Relaxed structures from a DFT study of Cr on S's site in free-standing monolayer 2H-MoS2

They can include metastable forms and reference structures, such as a clean host or a free molecule. Learned potentials proposed many of the starting structures, and made any amorphous part.

A slab (CrMo36S71, charge -2, net moment 2 μB), relaxed in r2SCAN+rVV10:
108
Lattice="19.0338 0 0 -9.5169 16.4837 0 0 0 19" pbc="T T F"
S -0.001 1.832 7.753
S 3.22 1.813 7.796
S 15.818 1.815 7.802
S -1.593 4.625 7.804
S 1.591 4.63 7.799
S -7.892 15.539 7.803
S 7.892 15.538 7.802
S 6.358 1.833 7.9
S 9.517 1.833 7.925
S 12.677 1.832 7.902
S 4.765 4.583 7.893
S 7.935 4.58 7.927
S 11.099 4.581 7.927
S 14.267 4.583 7.894
S -3.181 7.338 7.901
S 3.18 7.338 7.9
S 6.347 7.329 7.927
S 9.517 7.325 7.937
S 12.687 7.328 7.929
S -0.001 7.357 7.879
S -4.76 10.071 7.927
S -1.587 10.083 7.916
S 1.587 10.083 7.915
S 4.759 10.071 7.925
S 7.931 10.071 7.928
S 11.103 10.071 7.929
S -6.338 12.808 7.902
S -3.166 12.815 7.916
S -0.001 12.819 7.921
S 3.166 12.815 7.915
S 6.338 12.81 7.901
S 9.517 12.811 7.892
S -4.731 15.55 7.877
S -1.576 15.565 7.915
S 1.576 15.566 7.915
S 4.73 15.551 7.877
Mo -0.001 -0.001 9.281
Mo 1.594 2.749 9.277
Mo 17.446 2.747 9.286
Mo 3.171 0.006 9.382
Mo 15.864 0.004 9.383
Mo 4.741 2.737 9.423
Mo 14.293 2.739 9.425
Mo -3.157 5.485 9.426
Mo 0 5.489 9.384
Mo 3.154 5.486 9.423
Mo -7.933 13.753 9.425
Mo 7.934 13.754 9.424
Mo 6.343 -0.001 9.452
Mo 9.517 0 9.474
Mo 7.924 2.746 9.474
Mo 11.109 2.745 9.475
Mo 6.338 5.49 9.47
Mo 9.517 5.492 9.486
Mo 12.696 5.489 9.471
Mo -4.753 8.238 9.476
Mo -1.588 8.24 9.454
Mo 1.586 8.24 9.453
Mo 4.753 8.237 9.474
Mo 7.929 8.243 9.486
Mo 11.104 8.243 9.487
Mo -6.344 10.996 9.476
Mo -3.171 10.99 9.475
Mo 0 10.988 9.473
Mo 3.172 10.989 9.474
Mo 6.344 10.995 9.475
Mo 9.516 11 9.471
Mo -4.76 13.737 9.453
Mo -1.587 13.737 9.473
Mo 1.586 13.737 9.472
Mo 4.759 13.738 9.452
Mo 3.175 16.482 9.452
S 3.066 1.828 10.929
S 15.966 1.827 10.931
S -1.528 4.488 10.93
S 1.529 4.487 10.927
S -7.98 15.666 10.927
S 7.98 15.663 10.926
S 6.31 1.831 11.005
S 9.516 1.83 11.027
S 12.725 1.83 11.005
S 4.724 4.559 10.989
S 7.92 4.574 11.031
S 11.113 4.574 11.031
S 14.308 4.559 10.993
S -3.155 7.297 11.008
S 0 7.291 10.98
S 3.155 7.297 11.006
S 6.333 7.319 11.03
S 9.516 7.325 11.04
S 12.7 7.318 11.031
S -4.757 10.073 11.029
S -1.584 10.063 11.022
S 1.584 10.063 11.021
S 4.756 10.072 11.028
S 7.932 10.087 11.031
S 11.101 10.088 11.031
S -3.181 12.829 11.021
S 0 12.82 11.026
S 3.182 12.828 11.02
S -6.36 12.851 11.007
S 6.36 12.852 11.005
S 9.516 12.859 10.993
S -4.789 15.585 10.98
S -1.595 15.573 11.021
S 1.595 15.573 11.021
S 4.788 15.584 10.981
Cr 0.019 1.831 11.247

A slab (CrMo36S71, charge -2, net moment 2 μB), relaxed in HSE06:
108
Lattice="18.902 0 0 -9.451 16.3696 0 0 0 19" pbc="T T F"
S -0.001 1.82 7.726
S 3.196 1.801 7.764
S 15.709 1.803 7.767
S -1.582 4.591 7.768
S 1.58 4.593 7.766
S 0 7.301 7.839
S 9.452 12.723 7.85
S -7.84 15.433 7.769
S -4.7 15.444 7.836
S 4.703 15.445 7.837
S 7.84 15.433 7.769
S 6.312 1.819 7.856
S 9.452 1.819 7.877
S 12.592 1.819 7.857
S 7.88 4.548 7.878
S 11.023 4.548 7.878
S 14.171 4.549 7.852
S 4.732 4.55 7.85
S -3.157 7.285 7.856
S 3.158 7.286 7.855
S 6.302 7.277 7.879
S 9.452 7.274 7.886
S 12.6 7.277 7.879
S -4.726 10.001 7.877
S -1.576 10.011 7.868
S 1.576 10.011 7.868
S 4.727 10.001 7.877
S 7.877 10.002 7.879
S 11.026 10.002 7.879
S -6.295 12.722 7.857
S -3.145 12.726 7.868
S 0.001 12.73 7.873
S 3.146 12.727 7.868
S 6.295 12.722 7.856
S -1.565 15.458 7.867
S 1.567 15.458 7.867
Mo 1.585 2.729 9.241
Mo 17.32 2.73 9.247
Mo -9.451 16.367 9.243
Mo 3.15 0.005 9.339
Mo 15.753 0.005 9.34
Mo -0.002 5.451 9.341
Mo 9.452 0 9.417
Mo 4.711 2.721 9.375
Mo 7.871 2.727 9.418
Mo 11.032 2.727 9.418
Mo 14.192 2.72 9.376
Mo -3.136 5.449 9.376
Mo 3.137 5.45 9.375
Mo 6.296 5.452 9.414
Mo 9.451 5.454 9.427
Mo 12.606 5.452 9.415
Mo -4.721 8.18 9.418
Mo -1.576 8.183 9.4
Mo 1.577 8.183 9.4
Mo 4.721 8.181 9.418
Mo 7.875 8.185 9.427
Mo 11.028 8.185 9.427
Mo -6.3 10.918 9.419
Mo -3.149 10.913 9.418
Mo 0 10.912 9.416
Mo 3.15 10.913 9.418
Mo 6.3 10.918 9.418
Mo 9.452 10.922 9.415
Mo -4.726 13.642 9.4
Mo -1.575 13.641 9.416
Mo 1.576 13.642 9.416
Mo 4.727 13.642 9.399
Mo -7.878 13.655 9.377
Mo 7.879 13.654 9.376
Mo -3.151 16.368 9.399
Mo 3.152 16.367 9.4
S 3.059 1.816 10.878
S 6.27 1.817 10.943
S 12.632 1.817 10.944
S 15.843 1.815 10.881
S -1.525 4.468 10.88
S 1.525 4.465 10.876
S 4.697 4.53 10.931
S 14.205 4.53 10.932
S 0 7.244 10.922
S -3.136 7.251 10.946
S 3.136 7.251 10.945
S -6.313 12.758 10.945
S 6.314 12.758 10.944
S 9.451 12.764 10.934
S -7.919 15.546 10.876
S -4.75 15.474 10.922
S 4.752 15.473 10.923
S 7.921 15.544 10.875
S 9.451 1.817 10.962
S 7.868 4.543 10.965
S 11.034 4.543 10.965
S 6.291 7.269 10.964
S 9.451 7.273 10.971
S 12.611 7.269 10.965
S -4.723 10.002 10.963
S -1.572 9.995 10.958
S 1.573 9.995 10.957
S 4.725 10.002 10.963
S 7.878 10.015 10.965
S 11.024 10.015 10.965
S -3.158 12.738 10.957
S 0.001 12.73 10.961
S 3.159 12.738 10.956
S -1.582 15.464 10.957
S 1.583 15.464 10.957
Cr 0.017 1.817 11.274

A slab (CrMo36S71, charge +1, net moment 5 μB), relaxed in HSE06:
108
Lattice="18.902 0 0 -9.451 16.3696 0 0 0 19" pbc="T T F"
S 0 1.822 7.58
S 3.158 1.838 7.633
S 15.745 1.838 7.633
S -1.593 4.547 7.634
S 1.594 4.548 7.633
S -7.888 15.449 7.634
S 7.889 15.449 7.634
S 6.302 1.831 7.698
S 9.451 1.828 7.71
S 12.601 1.831 7.698
S 4.734 4.554 7.7
S 7.879 4.553 7.715
S 11.024 4.553 7.716
S 14.169 4.554 7.7
S -3.16 7.273 7.7
S 0 7.282 7.681
S 3.16 7.273 7.699
S 6.306 7.278 7.716
S 9.451 7.278 7.722
S 12.597 7.278 7.716
S -4.732 10.002 7.711
S -1.579 10.004 7.699
S 1.58 10.004 7.699
S 4.733 10.002 7.711
S 7.879 10.002 7.716
S 11.024 10.002 7.716
S -6.309 12.729 7.699
S -3.153 12.73 7.698
S 0 12.733 7.699
S 3.153 12.731 7.698
S 6.31 12.729 7.699
S 9.451 12.726 7.7
S -4.721 15.459 7.679
S -1.574 15.466 7.698
S 1.574 15.466 7.698
S 4.722 15.459 7.68
Mo 0 0.043 9.136
Mo -1.541 2.711 9.134
Mo 1.542 2.711 9.133
Mo 3.121 0.018 9.191
Mo 6.292 0.008 9.238
Mo 9.451 0.004 9.249
Mo 12.61 0.008 9.238
Mo 15.781 0.018 9.191
Mo 4.707 2.732 9.235
Mo 14.196 2.732 9.236
Mo -3.142 5.441 9.237
Mo 0 5.425 9.191
Mo 3.143 5.441 9.236
Mo -1.576 8.176 9.239
Mo 1.576 8.176 9.239
Mo 0 10.911 9.245
Mo -4.734 13.648 9.239
Mo -1.578 13.645 9.245
Mo 1.579 13.645 9.245
Mo 4.735 13.648 9.239
Mo -7.887 13.66 9.236
Mo 7.887 13.66 9.236
Mo 7.871 2.732 9.258
Mo 11.032 2.732 9.258
Mo 6.299 5.457 9.261
Mo 9.451 5.458 9.268
Mo 12.604 5.457 9.262
Mo -4.724 8.181 9.259
Mo 4.725 8.181 9.259
Mo 7.876 8.187 9.269
Mo 11.027 8.187 9.269
Mo -6.305 10.919 9.259
Mo -3.152 10.914 9.251
Mo 3.153 10.914 9.25
Mo 6.305 10.919 9.259
Mo 9.451 10.918 9.262
S 3.062 1.814 10.741
S 15.841 1.813 10.741
S -1.523 4.474 10.742
S 1.525 4.474 10.742
S -7.915 15.545 10.742
S 7.915 15.545 10.742
S 6.278 1.819 10.792
S 9.451 1.818 10.803
S 12.624 1.819 10.792
S 4.712 4.54 10.794
S 7.871 4.545 10.812
S 11.031 4.545 10.812
S 14.191 4.54 10.795
S 0 7.24 10.765
S -3.137 7.258 10.793
S 3.138 7.258 10.793
S 6.296 7.275 10.813
S 9.451 7.277 10.818
S 12.607 7.275 10.813
S -4.723 10.007 10.804
S -1.573 9.996 10.792
S 1.574 9.996 10.792
S 4.724 10.007 10.804
S 7.875 10.012 10.813
S 11.027 10.012 10.813
S -3.157 12.741 10.791
S 0 12.734 10.791
S 3.158 12.74 10.791
S -6.31 12.755 10.793
S 6.311 12.755 10.793
S 9.451 12.752 10.795
S -4.758 15.481 10.764
S -1.584 15.465 10.791
S 1.585 15.465 10.791
S 4.758 15.481 10.764
Cr 0.002 1.846 11.42

A slab (CrMo36S71, net moment 4 μB), relaxed in HSE06:
108
Lattice="18.902 0 0 -9.451 16.3696 0 0 0 19" pbc="T T F"
S 0 1.821 7.652
S 3.196 1.805 7.681
S 15.704 1.803 7.678
S -1.585 4.574 7.695
S 1.586 4.569 7.699
S -7.892 15.454 7.723
S 7.893 15.454 7.724
S 6.316 1.817 7.761
S 9.451 1.817 7.777
S 12.586 1.817 7.761
S 4.736 4.552 7.764
S 7.88 4.55 7.784
S 11.022 4.55 7.783
S 14.166 4.553 7.763
S -3.159 7.275 7.774
S 0.001 7.284 7.759
S 3.16 7.274 7.776
S 6.306 7.279 7.792
S 9.451 7.28 7.797
S 12.596 7.28 7.791
S -4.732 10.002 7.792
S -1.578 10.001 7.781
S 1.579 10 7.782
S 4.733 10.002 7.793
S 7.879 10.005 7.798
S 11.023 10.006 7.798
S -6.311 12.729 7.782
S -3.15 12.721 7.778
S 0.001 12.723 7.779
S 3.151 12.721 7.779
S 6.312 12.729 7.783
S 9.451 12.731 7.786
S -4.711 15.443 7.751
S 4.712 15.443 7.751
S -1.569 15.452 7.77
S 1.57 15.451 7.77
Mo 0.003 0.064 9.234
Mo 1.597 2.692 9.171
Mo 17.303 2.697 9.166
Mo 3.142 0.008 9.263
Mo 15.761 0.009 9.263
Mo 4.722 2.72 9.292
Mo 7.875 2.725 9.324
Mo 11.027 2.725 9.324
Mo 14.18 2.72 9.29
Mo 0 5.432 9.266
Mo 3.146 5.438 9.301
Mo 15.756 5.439 9.299
Mo 6.3 5.453 9.329
Mo 9.451 5.455 9.338
Mo 12.602 5.453 9.328
Mo -1.575 8.174 9.319
Mo 1.576 8.174 9.32
Mo 4.725 8.179 9.337
Mo 7.876 8.186 9.346
Mo 11.026 8.186 9.345
Mo 14.177 8.179 9.336
Mo -6.304 10.919 9.34
Mo -3.151 10.909 9.332
Mo 0 10.905 9.329
Mo 3.152 10.909 9.333
Mo 6.305 10.919 9.341
Mo 9.451 10.921 9.345
Mo -4.728 13.641 9.318
Mo -1.576 13.637 9.323
Mo 1.577 13.637 9.324
Mo 4.729 13.641 9.318
Mo -7.885 13.663 9.319
Mo 7.887 13.663 9.32
Mo -3.15 16.367 9.308
Mo 0 16.365 9.321
Mo 3.151 16.367 9.308
S 3.086 1.807 10.807
S 15.817 1.809 10.804
S -1.532 4.448 10.8
S 1.532 4.446 10.802
S 0 7.235 10.844
S -4.746 15.474 10.84
S 4.747 15.475 10.84
S -7.904 15.553 10.822
S 7.907 15.554 10.821
S 6.284 1.813 10.857
S 9.451 1.812 10.871
S 12.619 1.814 10.856
S 4.712 4.528 10.854
S 7.872 4.538 10.879
S 11.031 4.539 10.878
S 14.191 4.528 10.853
S -3.139 7.247 10.866
S 3.139 7.246 10.867
S 6.296 7.267 10.886
S 9.452 7.272 10.891
S 12.607 7.267 10.885
S -4.724 10.002 10.883
S -1.573 9.99 10.874
S 1.574 9.99 10.875
S 4.725 10.002 10.884
S 7.876 10.01 10.893
S 11.027 10.01 10.892
S -3.154 12.735 10.872
S 0 12.728 10.872
S 3.155 12.735 10.873
S -6.309 12.756 10.873
S 6.31 12.757 10.874
S 9.452 12.759 10.878
S -1.581 15.46 10.865
S 1.582 15.46 10.865
Cr -0.013 2.083 11.348

A slab (CrMo36S71, net moment 4 μB), relaxed in HSE06:
108
Lattice="18.902 0 0 -9.451 16.3696 0 0 0 19" pbc="T T F"
S 0 1.822 7.652
S 3.198 1.803 7.678
S 15.707 1.805 7.681
S -1.585 4.568 7.7
S 1.585 4.574 7.695
S -7.893 15.454 7.723
S 7.892 15.453 7.722
S 6.317 1.817 7.76
S 9.452 1.817 7.776
S 12.587 1.817 7.761
S 7.881 4.55 7.783
S 11.023 4.55 7.784
S 4.736 4.553 7.762
S 14.167 4.552 7.765
S -3.159 7.273 7.776
S -0.001 7.284 7.76
S 3.16 7.275 7.774
S 6.306 7.28 7.79
S 9.452 7.28 7.797
S 12.597 7.279 7.792
S -4.732 10.001 7.793
S -1.579 10 7.781
S 1.578 10 7.781
S 4.733 10.002 7.791
S 7.88 10.005 7.798
S 11.023 10.005 7.798
S -6.311 12.729 7.783
S -3.151 12.721 7.779
S 0 12.723 7.779
S 3.15 12.721 7.778
S 6.311 12.729 7.781
S 9.451 12.731 7.786
S -4.712 15.443 7.751
S 4.711 15.443 7.75
S -1.57 15.451 7.77
S 1.57 15.452 7.769
Mo -0.004 0.063 9.234
Mo 1.6 2.698 9.165
Mo 17.306 2.691 9.173
Mo 3.141 0.008 9.263
Mo 15.76 0.008 9.263
Mo 4.723 2.72 9.29
Mo 7.876 2.725 9.323
Mo 11.027 2.725 9.324
Mo 14.181 2.72 9.292
Mo 0 5.432 9.266
Mo 3.146 5.439 9.299
Mo 15.757 5.437 9.302
Mo 6.301 5.453 9.327
Mo 9.451 5.455 9.337
Mo 12.602 5.452 9.329
Mo -1.576 8.173 9.32
Mo 1.576 8.174 9.319
Mo 4.725 8.179 9.335
Mo 7.876 8.186 9.345
Mo 11.026 8.186 9.346
Mo 14.178 8.178 9.337
Mo -6.305 10.919 9.341
Mo -3.151 10.908 9.333
Mo 0 10.905 9.328
Mo 3.151 10.909 9.332
Mo 6.305 10.919 9.34
Mo 9.451 10.921 9.345
Mo -4.729 13.641 9.318
Mo -1.576 13.637 9.323
Mo 1.576 13.637 9.323
Mo 4.729 13.641 9.317
Mo -7.886 13.663 9.32
Mo 7.886 13.663 9.319
Mo -3.15 16.367 9.307
Mo 0 16.365 9.32
Mo 3.15 16.367 9.307
S 3.085 1.809 10.804
S 15.816 1.806 10.807
S -1.531 4.445 10.803
S 1.533 4.448 10.801
S 0 7.235 10.845
S -4.747 15.475 10.839
S 4.746 15.474 10.839
S -7.907 15.554 10.821
S 7.904 15.552 10.821
S 6.283 1.814 10.856
S 9.451 1.812 10.87
S 12.619 1.813 10.857
S 4.712 4.528 10.852
S 7.871 4.539 10.878
S 11.031 4.538 10.879
S 14.19 4.527 10.855
S -3.139 7.246 10.867
S 3.14 7.247 10.866
S 6.296 7.267 10.884
S 9.451 7.272 10.891
S 12.606 7.267 10.886
S -4.724 10.002 10.884
S -1.573 9.99 10.875
S 1.574 9.99 10.874
S 4.724 10.002 10.883
S 7.875 10.01 10.892
S 11.026 10.01 10.893
S -3.155 12.735 10.872
S 0 12.728 10.872
S 3.154 12.735 10.871
S -6.31 12.757 10.874
S 6.309 12.756 10.873
S 9.451 12.759 10.878
S -1.581 15.46 10.865
S 1.581 15.46 10.864
Cr 0.016 2.081 11.348

A slab (CrMo36S71, charge -1, net moment 3 μB), relaxed in HSE06:
108
Lattice="18.902 0 0 -9.451 16.3696 0 0 0 19" pbc="T T F"
S 0 1.821 7.72
S 3.193 1.804 7.757
S 6.313 1.821 7.838
S 12.59 1.821 7.838
S 15.71 1.804 7.757
S -1.581 4.595 7.757
S 1.581 4.595 7.757
S 4.732 4.553 7.833
S 14.17 4.553 7.833
S -3.156 7.288 7.838
S 0 7.306 7.821
S 3.157 7.288 7.838
S -1.576 10.015 7.847
S 1.577 10.015 7.847
S -6.294 12.724 7.838
S -3.143 12.729 7.847
S 3.144 12.729 7.847
S 6.295 12.724 7.838
S 9.451 12.726 7.833
S -7.839 15.434 7.756
S -4.701 15.449 7.82
S 4.702 15.449 7.82
S 7.84 15.434 7.756
S -1.567 15.459 7.847
S 1.568 15.459 7.847
S 9.451 1.821 7.855
S 7.879 4.55 7.857
S 11.024 4.55 7.857
S 6.303 7.28 7.857
S 9.451 7.278 7.864
S 12.6 7.28 7.857
S -4.725 10.006 7.855
S 4.726 10.006 7.856
S 7.875 10.003 7.857
S 11.027 10.003 7.857
S 0 12.734 7.851
Mo 1.583 2.735 9.237
Mo 17.319 2.736 9.237
Mo 9.451 16.362 9.236
Mo 3.15 0.002 9.329
Mo 15.752 0.002 9.329
Mo 0 5.459 9.33
Mo 6.303 0.001 9.383
Mo 9.451 0.001 9.4
Mo 12.6 0.001 9.383
Mo 4.716 2.724 9.362
Mo 7.873 2.728 9.4
Mo 11.029 2.728 9.4
Mo 14.186 2.724 9.362
Mo -3.14 5.454 9.363
Mo 3.14 5.454 9.363
Mo 6.297 5.457 9.397
Mo 9.451 5.457 9.408
Mo 12.606 5.456 9.397
Mo -4.722 8.186 9.4
Mo -1.574 8.19 9.384
Mo 1.575 8.19 9.384
Mo 4.722 8.186 9.4
Mo 7.875 8.188 9.408
Mo 11.028 8.188 9.408
Mo -6.3 10.919 9.4
Mo -3.148 10.916 9.4
Mo 0 10.916 9.398
Mo 3.149 10.916 9.4
Mo 6.301 10.919 9.4
Mo 9.451 10.92 9.397
Mo -4.723 13.643 9.383
Mo -1.574 13.643 9.398
Mo 1.575 13.643 9.398
Mo 4.723 13.643 9.383
Mo -7.875 13.655 9.362
Mo 7.875 13.655 9.362
S 3.063 1.817 10.868
S 6.276 1.819 10.931
S 9.451 1.819 10.948
S 12.627 1.819 10.931
S 15.839 1.817 10.868
S -1.528 4.476 10.868
S 1.529 4.476 10.868
S 4.701 4.535 10.919
S 7.868 4.545 10.949
S 11.035 4.545 10.949
S 14.201 4.535 10.919
S -3.136 7.257 10.931
S 0 7.254 10.91
S 3.136 7.257 10.931
S 6.293 7.273 10.949
S 12.609 7.273 10.949
S -4.723 10.007 10.947
S -1.573 10 10.943
S 1.574 10 10.943
S 4.724 10.007 10.948
S 7.877 10.015 10.949
S 11.026 10.015 10.949
S -3.155 12.739 10.942
S 0 12.734 10.946
S 3.156 12.739 10.942
S -6.311 12.757 10.93
S 6.312 12.757 10.93
S 9.451 12.763 10.919
S -7.916 15.54 10.867
S -4.746 15.474 10.91
S -1.581 15.464 10.942
S 1.582 15.464 10.942
S 4.747 15.475 10.91
S 7.917 15.54 10.868
S 9.451 7.278 10.955
Cr 0 1.819 11.28

A slab (CrMo36S71, charge +1, net moment 5 μB), relaxed in rev-vdW-DF2:
108
Lattice="19.0201 0 0 -9.5101 16.4719 0 0 0 19" pbc="T T F"
S -0.001 1.83 7.602
S 3.186 1.843 7.662
S 6.343 1.84 7.74
S 12.678 1.839 7.74
S 15.838 1.845 7.668
S -1.605 4.578 7.668
S 1.603 4.583 7.662
S 4.763 4.58 7.738
S 14.257 4.58 7.74
S -3.18 7.317 7.741
S -0.001 7.329 7.722
S 3.179 7.319 7.74
S -1.589 10.066 7.743
S 1.589 10.066 7.742
S -6.348 12.804 7.741
S -3.173 12.808 7.743
S 0 12.811 7.744
S 3.172 12.808 7.743
S 6.347 12.805 7.74
S 9.51 12.802 7.739
S -7.931 15.538 7.666
S 7.93 15.539 7.666
S -4.748 15.552 7.722
S -1.583 15.56 7.743
S 1.583 15.56 7.743
S 4.748 15.553 7.722
S 9.51 1.837 7.754
S 7.928 4.579 7.758
S 11.092 4.579 7.758
S 6.345 7.321 7.758
S 9.51 7.321 7.764
S 12.675 7.321 7.758
S -4.761 10.062 7.754
S 4.761 10.063 7.754
S 7.927 10.062 7.758
S 11.093 10.062 7.758
Mo 0 0.039 9.181
Mo 3.139 0.018 9.246
Mo 15.881 0.018 9.249
Mo -1.55 2.725 9.186
Mo 1.554 2.728 9.174
Mo -0.001 5.455 9.247
Mo 6.331 0.006 9.302
Mo 9.51 0.003 9.315
Mo 12.688 0.006 9.302
Mo 4.735 2.745 9.294
Mo 7.919 2.747 9.322
Mo 11.101 2.747 9.322
Mo 14.285 2.745 9.295
Mo -3.16 5.473 9.296
Mo 3.159 5.473 9.293
Mo 6.337 5.489 9.322
Mo 9.51 5.49 9.331
Mo 12.683 5.489 9.323
Mo -1.586 8.226 9.302
Mo 1.586 8.225 9.302
Mo 4.754 8.23 9.322
Mo 7.925 8.236 9.331
Mo 11.095 8.236 9.331
Mo 14.266 8.23 9.322
Mo -3.173 10.98 9.315
Mo 0 10.977 9.31
Mo 3.172 10.98 9.315
Mo 6.344 10.985 9.321
Mo 9.51 10.984 9.323
Mo 12.675 10.985 9.322
Mo -7.935 13.744 9.295
Mo -4.765 13.731 9.302
Mo -1.589 13.728 9.31
Mo 1.588 13.728 9.31
Mo 4.764 13.731 9.302
Mo 7.935 13.744 9.294
S 3.07 1.825 10.816
S 15.946 1.825 10.818
S -1.531 4.493 10.819
S 1.531 4.492 10.815
S 0 7.278 10.846
S -7.969 15.646 10.818
S -4.792 15.578 10.845
S 4.791 15.577 10.846
S 7.97 15.644 10.817
S 6.314 1.83 10.874
S 9.51 1.829 10.887
S 12.706 1.829 10.874
S 4.737 4.565 10.872
S 7.919 4.572 10.895
S 11.1 4.572 10.895
S 14.282 4.565 10.874
S -3.157 7.299 10.875
S 3.156 7.298 10.874
S 6.334 7.317 10.895
S 9.51 7.321 10.9
S 12.685 7.317 10.895
S -4.754 10.067 10.887
S -1.584 10.055 10.876
S 1.583 10.055 10.876
S 4.754 10.067 10.887
S 7.925 10.073 10.895
S 11.095 10.072 10.895
S -6.353 12.834 10.875
S -3.179 12.818 10.876
S 0 12.811 10.876
S 3.179 12.818 10.876
S 6.352 12.834 10.874
S 9.51 12.831 10.873
S -1.596 15.561 10.876
S 1.595 15.561 10.876
Cr 0.052 1.837 11.398

A slab (CrMo36S71, net moment 4 μB), relaxed in rev-vdW-DF2:
108
Lattice="19.0201 0 0 -9.5101 16.4719 0 0 0 19" pbc="T T F"
S 0 1.836 7.692
S 3.224 1.811 7.72
S 15.8 1.814 7.724
S -1.599 4.602 7.743
S 1.598 4.609 7.738
S 6.359 1.83 7.812
S 9.511 1.831 7.83
S 12.663 1.83 7.813
S 4.766 4.585 7.813
S 7.93 4.582 7.837
S 11.091 4.582 7.838
S 14.255 4.585 7.815
S -3.18 7.322 7.831
S -0.001 7.332 7.812
S 3.181 7.324 7.829
S 6.346 7.329 7.846
S 12.675 7.329 7.847
S -4.762 10.067 7.85
S -1.589 10.064 7.838
S 1.588 10.064 7.837
S 4.762 10.067 7.848
S -6.35 12.812 7.837
S -3.17 12.801 7.835
S 0 12.803 7.835
S 3.17 12.801 7.834
S 6.35 12.812 7.836
S 9.51 12.815 7.84
S -4.739 15.539 7.803
S -1.579 15.549 7.824
S 1.579 15.549 7.824
S 4.739 15.54 7.803
S -7.941 15.554 7.774
S 7.94 15.553 7.773
S 9.511 7.329 7.853
S 7.929 10.072 7.854
S 11.092 10.072 7.855
Mo 1.612 2.721 9.223
Mo 17.412 2.714 9.232
Mo 3.162 0.013 9.331
Mo 15.858 0.012 9.332
Mo -0.004 0.076 9.304
Mo 0 5.461 9.331
Mo 6.34 0 9.38
Mo 12.68 0 9.38
Mo 4.751 2.739 9.358
Mo 7.924 2.744 9.397
Mo 11.096 2.744 9.397
Mo 14.27 2.738 9.36
Mo 3.163 5.474 9.371
Mo 6.339 5.489 9.401
Mo 9.51 5.492 9.412
Mo 12.681 5.489 9.403
Mo 15.858 5.473 9.374
Mo -4.754 8.232 9.414
Mo -1.586 8.224 9.395
Mo 1.586 8.225 9.394
Mo 4.754 8.233 9.412
Mo 7.925 8.241 9.421
Mo 11.095 8.241 9.422
Mo -6.344 10.991 9.418
Mo -3.171 10.978 9.41
Mo 0 10.974 9.405
Mo 3.171 10.978 9.409
Mo 6.344 10.991 9.417
Mo 9.51 10.994 9.421
Mo -4.758 13.729 9.393
Mo -1.586 13.723 9.399
Mo 1.586 13.723 9.399
Mo 4.758 13.729 9.392
Mo -7.935 13.756 9.392
Mo 7.934 13.756 9.392
Mo 0 16.469 9.395
S 3.096 1.826 10.887
S 6.32 1.828 10.947
S 12.7 1.828 10.948
S 15.922 1.823 10.89
S -1.534 4.463 10.894
S 1.536 4.464 10.891
S 4.74 4.556 10.943
S 14.281 4.556 10.946
S 0 7.273 10.935
S -4.779 15.577 10.932
S 4.778 15.576 10.932
S -7.96 15.663 10.911
S 7.957 15.661 10.912
S 9.51 1.826 10.964
S 7.92 4.569 10.971
S 11.1 4.569 10.972
S -3.158 7.29 10.962
S 3.158 7.291 10.96
S 6.335 7.314 10.98
S 9.51 7.32 10.987
S 12.685 7.313 10.981
S -4.754 10.067 10.981
S -1.583 10.051 10.971
S 1.583 10.051 10.97
S 4.754 10.067 10.98
S 7.925 10.077 10.988
S 11.095 10.077 10.989
S -6.351 12.843 10.969
S -3.175 12.817 10.969
S 0 12.81 10.968
S 3.174 12.817 10.968
S 6.35 12.842 10.968
S 9.51 12.847 10.972
S -1.592 15.56 10.959
S 1.592 15.559 10.959
Cr 0.024 2.176 11.308
